Relaxed structures: Ba0.5Pb0.5TiO3/KTa0.5Sb0.5O3 on Ba0.5Pb0.5TiO3(001)

Each layer is strained to the substrate's lattice, and an alloy is one ordered cell. In a superlattice, the layers' middles were held while the interfaces relaxed.

Bulk KTa0.5Sb0.5O3, strained in its (001) plane, started from a⁻a⁻c⁻ tilts (KTa0.5Sb0.5O3), relaxed in r2SCAN:
{"group": "I4/mmm", "cell": {"a": 5.606, "c": 7.954}, "sites": [["K", "4d", 0, 0.5, 0.25], ["O", "4e", 0, 0, 0.2499], ["O", "8h", 0.25, 0.25, 0.5], ["Sb", "2b", 0, 0, 0.5], ["Ta", "2a", 0, 0, 0]]}

A superlattice of the two layers (5 Ba, 13 K, 72 O, 6 Pb, 7 Sb, 6 Ta and 11 Ti atoms), relaxed in r2SCAN:
120
Lattice="5.606 0 0 0 5.606 0 -0.0017 0 47.6577" pbc="T T T"
O 1.391 1.4 0.028
O 4.217 1.4 0.028
O 1.391 4.206 0.028
O 4.217 4.206 0.028
O 0.001 0 2.01
Ba 2.804 0 1.993
Pb 0.001 2.803 2.02
O 2.803 2.803 1.965
Ti 0.001 0 3.923
O 1.399 1.416 3.973
O 4.208 1.415 3.972
Ti 2.804 2.803 4.009
O 1.398 4.191 3.973
O 4.208 4.19 3.972
O 2.804 2.803 5.94
Ba 2.803 0 5.95
O 5.605 0 5.965
Pb 0.001 2.803 5.957
Ti 0 0 7.929
O 1.394 1.409 7.928
O 4.212 1.409 7.931
Ti 2.803 2.803 7.929
O 1.394 4.197 7.928
O 4.212 4.197 7.931
O 0.002 0 9.912
Ba 2.803 0 9.912
Pb 0 2.803 9.912
O 2.8 2.803 9.912
Ti 0 0 11.894
O 1.394 1.409 11.896
O 4.212 1.409 11.892
Ti 2.803 2.803 11.894
O 1.394 4.197 11.896
O 4.212 4.197 11.892
Ba 2.803 0 13.876
O 5.604 0 13.876
Pb 0 2.803 13.876
O 2.806 2.803 13.876
Ti 0 0 15.865
O 1.396 1.41 15.86
O 4.21 1.41 15.862
Ti 2.804 2.803 15.857
O 1.395 4.196 15.86
O 4.21 4.196 15.862
O 0 0 17.837
Pb 0 2.803 17.812
Ba 2.803 0 17.866
O 2.802 2.803 17.853
Ti 0 0 19.826
O 1.374 1.426 19.814
O 4.232 1.426 19.814
Ti 2.802 2.803 19.823
O 1.374 4.18 19.814
O 4.231 4.18 19.814
Pb -0.001 2.803 21.561
K 2.803 0 21.749
O 0 0 21.81
O 2.803 2.803 21.808
Ta 0 0 23.783
O 1.397 1.405 23.784
O 4.208 1.405 23.784
Sb 2.803 2.803 23.786
O 1.397 4.201 23.784
O 4.208 4.201 23.784
O -0.001 0 25.786
K 2.803 0 25.78
K 0 2.803 25.78
O 2.803 2.803 25.775
Sb -0.001 0 27.769
O 1.402 1.402 27.771
O 4.203 1.402 27.771
Ta 2.803 2.803 27.77
O 1.402 4.204 27.771
O 4.203 4.204 27.771
O -0.001 0 29.761
K 2.802 0 29.758
K -0.001 2.803 29.758
O 2.802 2.803 29.759
Ta -0.001 0 31.749
O 1.401 1.402 31.749
O 4.204 1.402 31.749
Sb 2.802 2.803 31.749
O 1.401 4.204 31.749
O 4.204 4.204 31.749
O -0.001 0 33.737
K 2.802 0 33.737
K -0.001 2.803 33.737
O 2.802 2.803 33.738
Sb -0.001 0 35.726
O 1.4 1.401 35.726
O 4.204 1.401 35.726
Ta 2.802 2.803 35.726
O 1.4 4.205 35.726
O 4.204 4.205 35.726
O -0.001 0 37.715
K 2.802 0 37.715
K -0.001 2.803 37.715
O 2.802 2.803 37.714
Ta -0.001 0 39.702
O 1.401 1.402 39.701
O 4.203 1.402 39.701
Sb 2.802 2.803 39.697
O 1.401 4.204 39.701
O 4.203 4.204 39.701
O -0.001 0 41.688
K 2.802 0 41.687
K -0.001 2.803 41.687
O 2.802 2.803 41.684
Sb -0.001 0 43.677
O 1.401 1.401 43.673
O 4.203 1.402 43.673
Ta 2.802 2.803 43.663
O 1.401 4.205 43.673
O 4.203 4.204 43.673
O 2.802 2.803 45.65
O -0.001 0 45.668
K 2.802 0 45.675
K -0.001 2.803 45.687
Ti -0.001 0 47.553
Sb 2.802 2.803 47.62
